Relaxed point defects in InGa3O6 (P-1)

Each is one defect in a periodic cell, named by the atoms that it adds and removes. Nearby atoms may have rearranged, and its site needn't be the most stable one. Unless it was free, the lattice is the bulk crystal's, which may come from another functional.

One interstitial O atom (Ga24In8O49, charge -2), loosely relaxed in r2SCAN:
81
Lattice="-1.5567 7.6273 5.7472 7.8811 6.3026 0.0064 -7.8362 4.9696 -5.7348" pbc="T T T"
O -3.187 9.042 -5.337
In -6.203 7.234 -4.577
O -1.629 11.515 -4.376
O -6.378 5.135 -4.14
Ga -4.615 4.503 -4.001
Ga -3.101 10.39 -4.029
Ga -0.072 10.578 -4.02
O -4.414 6.578 -3.594
O -1.71 7.472 -3.515
O -8.022 7.595 -3.487
O -5.491 8.749 -2.917
O -1.692 3.817 -2.312
O -0.102 9.957 -2.289
O 3.363 10.123 -2.277
O -2.927 9.981 -2.242
O -6.47 10.959 -2.124
Ga -4.747 7.261 -1.866
Ga -1.618 7.098 -1.718
Ga 4.666 7.109 -1.669
Ga -2.961 13.328 -1.717
Ga 0.057 13.492 -1.698
O -0.007 6.185 -1.586
Ga 1.643 6.99 -1.649
O -4.544 12.477 -1.623
O 1.604 12.535 -1.464
O 3.193 6.012 -1.356
O -1.42 12.368 -1.352
O -3.169 6.208 -1.25
In 0.005 4.136 -1.099
In -4.7 10.404 -1.101
In 1.618 10.429 -1.148
Ga -3.134 4.215 -1.028
Ga -1.483 10.378 -1.018
Ga -7.852 10.571 -0.87
O 1.567 8.333 -0.365
O -1.417 8.383 -0.37
O 4.773 8.459 -0.387
O -3.068 14.641 -0.4
O 0.149 14.841 -0.387
O -0.145 2.109 -0.339
O -4.759 8.391 -0.291
O 1.67 4.25 0.262
O -2.933 10.504 0.343
O -1.667 4.234 0.363
O 0.022 10.459 0.384
O 3.226 10.581 0.373
O -1.525 16.88 0.419
O -6.338 10.591 0.505
Ga -4.624 14.635 0.878
Ga 0.045 8.403 1.029
Ga 6.275 8.533 1.014
O -4.507 12.658 1.018
In -3.09 8.465 1.088
In -1.485 14.825 1.148
Ga 1.628 14.934 1.088
In 3.178 8.483 1.153
O 0.084 6.413 1.274
O 1.609 12.906 1.355
O 3.191 6.38 1.466
O -1.45 12.736 1.465
O -3.077 6.424 1.595
Ga -1.465 5.507 1.721
Ga -3.037 11.816 1.657
Ga 0.131 11.81 1.663
Ga 3.153 11.919 1.66
Ga 1.664 5.354 1.862
O -1.4 8.809 2.305
O 1.432 8.795 2.281
O -4.785 8.895 2.304
O 4.895 8.969 2.285
O 0.196 15.195 2.353
O 0.147 11.342 3.429
O 3.044 11.347 3.406
O 6.507 11.433 3.524
Ga 1.528 8.129 4.003
Ga -1.602 8.435 4.086
O 4.692 13.814 4.287
In 4.726 11.727 4.609
O -0.132 7.564 4.686
Ga 1.605 11.611 4.663
O 1.689 9.655 5.257

One interstitial O atom (Ga24In8O49), loosely relaxed in r2SCAN:
81
Lattice="-1.5567 7.6273 5.7472 7.8811 6.3026 0.0064 -7.8362 4.9696 -5.7348" pbc="T T T"
O -3.138 9.097 -5.425
Ga -3.02 7.122 -4.846
In -6.28 7.177 -4.683
O -1.565 11.448 -4.502
O -6.236 5.12 -4.222
Ga 0.001 10.541 -4.09
Ga -3.11 10.402 -4.034
O -7.96 7.487 -3.481
O -1.642 7.525 -3.535
O -4.474 7.589 -3.389
O -3.913 8.918 -2.862
O -1.701 3.667 -2.307
O -6.442 10.042 -2.317
O -0.102 10.049 -2.318
O 3.336 10.034 -2.277
O -2.881 10.824 -2.199
Ga 1.63 7.003 -1.679
Ga -1.556 7.139 -1.745
Ga 4.706 7.067 -1.672
Ga -3.017 12.989 -1.719
Ga 0.094 13.45 -1.688
O -0.001 6.169 -1.483
Ga -4.597 6.973 -1.548
O 1.66 12.462 -1.545
O -3.035 6.043 -1.352
O 3.185 6.029 -1.354
O -4.773 12.45 -1.409
In -4.696 10.332 -1.158
In -0.002 4.084 -1.135
In 1.612 10.365 -1.137
O -1.323 12.45 -1.094
Ga -3.102 4.058 -1.045
Ga -7.821 10.413 -1.038
Ga -1.451 10.474 -0.975
O -0.085 2.01 -0.38
O 1.536 8.321 -0.356
O 4.798 8.411 -0.384
O -1.52 8.486 -0.444
O -3.132 14.511 -0.422
O 0.177 14.77 -0.382
O -4.757 8.313 -0.288
O 3.254 10.578 0.346
O -1.442 16.849 0.335
O -1.624 4.14 0.384
O 1.65 4.26 0.364
O -6.298 10.475 0.394
O 0.009 10.453 0.412
O -3.045 10.586 0.384
Ga 0.02 8.498 1.037
Ga 6.29 8.452 1.037
In -1.489 14.749 1.045
In -3.104 8.544 1.145
In 3.191 8.521 1.136
Ga 1.606 14.838 1.088
O -0.025 6.551 1.306
O 1.57 12.849 1.323
O 3.168 6.431 1.448
O -4.708 12.868 1.392
O -3.113 6.443 1.467
O -1.509 12.714 1.639
Ga -1.532 5.499 1.659
Ga 1.544 5.605 1.67
Ga -6.21 11.796 1.688
Ga 0.084 11.787 1.72
Ga -3.153 11.884 1.707
Ga 3.138 11.902 1.666
O 1.457 8.85 2.275
O 4.906 8.783 2.334
O -4.836 8.874 2.304
O -1.394 8.88 2.308
O 0.163 15.182 2.32
O 3.023 11.308 3.391
O 6.474 11.356 3.436
O 0.183 11.319 3.492
Ga 1.535 8.423 4.049
Ga -1.549 8.314 4.052
O 4.724 13.738 4.173
O 0.018 7.397 4.427
In 4.746 11.628 4.569
Ga 1.632 11.714 4.69
O 1.65 9.742 5.388

One interstitial O atom (Ga24In8O49, charge +2, atomic moments summing to 1.8 μB), loosely relaxed in r2SCAN:
81
Lattice="-1.5567 7.6273 5.7472 7.8811 6.3026 0.0064 -7.8362 4.9696 -5.7348" pbc="T T T"
O -3.192 9.121 -5.373
Ga -3.265 7.116 -4.871
In -6.255 7.225 -4.614
O -1.564 11.528 -4.443
O -6.226 5.134 -4.254
Ga -3.097 10.519 -4.124
Ga 0.025 10.618 -4.146
O -7.983 7.548 -3.484
O -4.496 7.564 -3.455
O -1.691 7.522 -3.287
O -1.536 8.856 -3.329
O -6.391 10.018 -2.351
O -1.701 3.689 -2.33
O 3.315 10.014 -2.276
O -2.953 10.133 -2.284
O -0.107 10.139 -2.32
Ga -4.641 7.016 -1.699
Ga 1.642 7.025 -1.685
Ga 4.705 7.11 -1.696
Ga -3.072 13.325 -1.672
Ga 0.037 13.399 -1.722
O 1.614 12.455 -1.552
O 0.035 6.113 -1.519
O -4.691 12.463 -1.49
O -3.104 6.01 -1.338
O 3.197 6.068 -1.344
Ga -1.548 6.941 -1.334
O -1.495 12.412 -1.289
Ga -3.116 4.041 -1.054
In 0.012 4.014 -1.148
Ga -7.803 10.387 -1.079
In -4.725 10.373 -1.114
In 1.628 10.391 -1.082
Ga -1.526 10.486 -0.953
O -4.715 8.325 -0.37
O 1.505 8.336 -0.363
O 4.799 8.429 -0.38
O -1.481 8.475 -0.364
O 0.173 14.734 -0.426
O -0.058 2.002 -0.347
O -3.185 14.617 -0.267
O 1.656 4.282 0.323
O -3.05 10.602 0.336
O -1.448 16.855 0.35
O -1.617 4.168 0.363
O -6.315 10.472 0.383
O -0.032 10.507 0.375
O 3.252 10.587 0.355
Ga 6.287 8.525 1.037
In -1.417 14.762 0.992
Ga 1.621 14.821 1.049
Ga 0.008 8.529 1.071
In 3.18 8.545 1.122
In -3.11 8.55 1.164
O -0.048 6.552 1.304
O 1.589 12.867 1.311
O -4.703 12.87 1.36
O -3.089 6.451 1.483
O 3.16 6.465 1.5
O -1.532 12.758 1.536
Ga 1.53 5.608 1.633
Ga -1.531 5.469 1.705
Ga -6.22 11.794 1.699
Ga 0.079 11.835 1.69
Ga -3.153 11.888 1.687
Ga 3.156 11.914 1.669
O -4.845 8.897 2.274
O -1.403 8.933 2.326
O 1.453 8.874 2.262
O 4.878 8.901 2.325
O 0.154 15.187 2.303
O 3.039 11.345 3.413
O 0.177 11.357 3.443
O 6.447 11.316 3.478
Ga 1.536 8.388 4.015
Ga -1.518 8.338 4.06
O 4.731 13.795 4.202
O 0.031 7.358 4.388
In 4.725 11.726 4.608
Ga 1.603 11.742 4.653
O 1.608 9.745 5.298

One interstitial O atom (Ga24In8O49, charge -1, atomic moments summing to 0.9 μB), loosely relaxed in r2SCAN:
81
Lattice="-1.5567 7.6273 5.7472 7.8811 6.3026 0.0064 -7.8362 4.9696 -5.7348" pbc="T T T"
O -3.169 9.09 -5.387
Ga -3.084 7.109 -4.798
In -6.288 7.127 -4.702
O -1.592 11.408 -4.509
O -6.282 5.051 -4.252
Ga -0.031 10.501 -4.09
Ga -3.123 10.356 -3.945
O -4.562 7.22 -3.558
O -1.623 7.488 -3.553
O -7.976 7.456 -3.49
O -3.694 8.994 -2.616
O -1.708 3.678 -2.284
O -6.431 10.012 -2.317
O 3.343 10.049 -2.28
O -0.109 10.079 -2.296
O -2.818 11.008 -2.161
Ga -1.563 7.154 -1.756
Ga 1.621 7.016 -1.698
Ga -4.556 7.132 -1.712
Ga 4.699 7.062 -1.667
Ga -3.013 13.018 -1.711
Ga 0.13 13.458 -1.693
O -0.005 6.183 -1.461
O -4.795 12.46 -1.466
O 1.703 12.518 -1.506
O 3.17 6.035 -1.347
O -3.046 6.09 -1.339
In -0.005 4.092 -1.121
In -4.682 10.364 -1.145
In 1.628 10.425 -1.143
Ga -3.113 4.111 -1.035
Ga -7.814 10.408 -1.033
O -1.297 12.531 -1.007
Ga -1.437 10.524 -0.944
O -0.103 1.996 -0.39
O 1.545 8.344 -0.383
O 4.795 8.408 -0.382
O -1.486 8.494 -0.438
O -3.173 14.512 -0.425
O 0.184 14.788 -0.388
O -4.776 8.322 -0.269
O -1.464 16.818 0.332
O -1.629 4.146 0.39
O 1.628 4.248 0.363
O -6.299 10.49 0.392
O 0.025 10.473 0.414
O -3.016 10.565 0.389
O 3.261 10.573 0.355
Ga 6.277 8.425 1.036
Ga 0.015 8.498 1
In -1.497 14.698 0.999
In -3.109 8.519 1.121
In 3.191 8.494 1.124
Ga 1.613 14.847 1.078
O -0.021 6.548 1.318
O -4.664 12.794 1.304
O 1.571 12.855 1.347
O -3.103 6.436 1.481
O 3.167 6.402 1.473
Ga -1.527 5.492 1.672
Ga 1.537 5.581 1.672
Ga -6.209 11.829 1.685
Ga 0.095 11.79 1.733
Ga -3.14 11.852 1.722
Ga 3.142 11.911 1.657
O -1.506 12.696 1.691
O 1.447 8.858 2.234
O 4.901 8.795 2.327
O -4.829 8.875 2.311
O -1.4 8.877 2.294
O 0.149 15.171 2.298
O 3.023 11.342 3.394
O 6.466 11.355 3.45
O 0.174 11.317 3.498
Ga -1.556 8.307 4.036
Ga 1.518 8.433 4.009
O 4.718 13.732 4.172
O 0.012 7.389 4.401
In 4.727 11.627 4.598
Ga 1.625 11.705 4.704
O 1.629 9.754 5.305

One interstitial O atom (Ga24In8O49, charge +1, atomic moments summing to 0.9 μB), loosely relaxed in r2SCAN:
81
Lattice="-1.5567 7.6273 5.7472 7.8811 6.3026 0.0064 -7.8362 4.9696 -5.7348" pbc="T T T"
O -3.151 9.116 -5.377
Ga -3.025 7.135 -4.858
In -6.309 7.142 -4.737
O -1.557 11.531 -4.433
O -6.24 5.129 -4.189
Ga -3.08 10.487 -4.095
Ga -0.006 10.576 -4.055
O -7.941 7.543 -3.476
O -1.72 7.553 -3.494
O -4.517 7.48 -3.315
O -4.607 8.829 -3.051
O -1.702 3.706 -2.334
O -0.108 9.997 -2.317
O 3.327 10.052 -2.265
O -6.437 10.17 -2.298
O -2.928 10.17 -2.277
Ga 1.632 7.007 -1.665
Ga -1.582 7.129 -1.707
Ga 4.692 7.112 -1.683
Ga -3.04 13.267 -1.691
Ga 0.019 13.432 -1.686
O -0.009 6.176 -1.542
O 1.576 12.44 -1.485
O -4.684 12.472 -1.481
Ga -4.668 6.889 -1.412
O -3.063 6.035 -1.317
O 3.192 6.05 -1.334
O -1.466 12.361 -1.316
In -0.008 4.104 -1.146
In 1.588 10.341 -1.126
In -4.7 10.383 -1.108
Ga -3.103 4.061 -1.044
Ga -7.842 10.429 -1.017
Ga -1.489 10.406 -1.002
O -0.104 2.035 -0.387
O 4.795 8.443 -0.38
O -1.512 8.451 -0.396
O -3.12 14.61 -0.377
O 0.126 14.759 -0.379
O -4.757 8.328 -0.288
O 1.529 8.316 -0.338
O 1.647 4.257 0.35
O -1.623 4.169 0.376
O -6.32 10.481 0.397
O -0.031 10.466 0.395
O -3.052 10.6 0.353
O 3.231 10.597 0.352
O -1.455 16.891 0.36
Ga 0.013 8.5 1.046
Ga 6.293 8.524 1.048
In 3.18 8.548 1.14
In -1.497 14.841 1.143
Ga 1.597 14.835 1.088
In -3.107 8.553 1.163
O -0.022 6.548 1.289
O 1.574 12.866 1.346
O -4.721 12.879 1.354
O -3.127 6.454 1.509
O 3.181 6.461 1.477
O -1.515 12.758 1.519
Ga -1.536 5.519 1.671
Ga 1.553 5.612 1.651
Ga -6.217 11.795 1.704
Ga 0.067 11.81 1.695
Ga -3.145 11.913 1.678
Ga 3.13 11.896 1.694
O -4.844 8.911 2.296
O -1.398 8.89 2.315
O 1.45 8.86 2.286
O 4.892 8.897 2.319
O 0.184 15.222 2.343
O 3.025 11.312 3.427
O 0.17 11.354 3.471
O 6.463 11.386 3.455
Ga 1.557 8.404 4.05
Ga -1.541 8.336 4.051
O 4.715 13.795 4.215
O 0.024 7.425 4.463
In 4.741 11.716 4.585
Ga 1.614 11.732 4.686
O 1.669 9.741 5.394
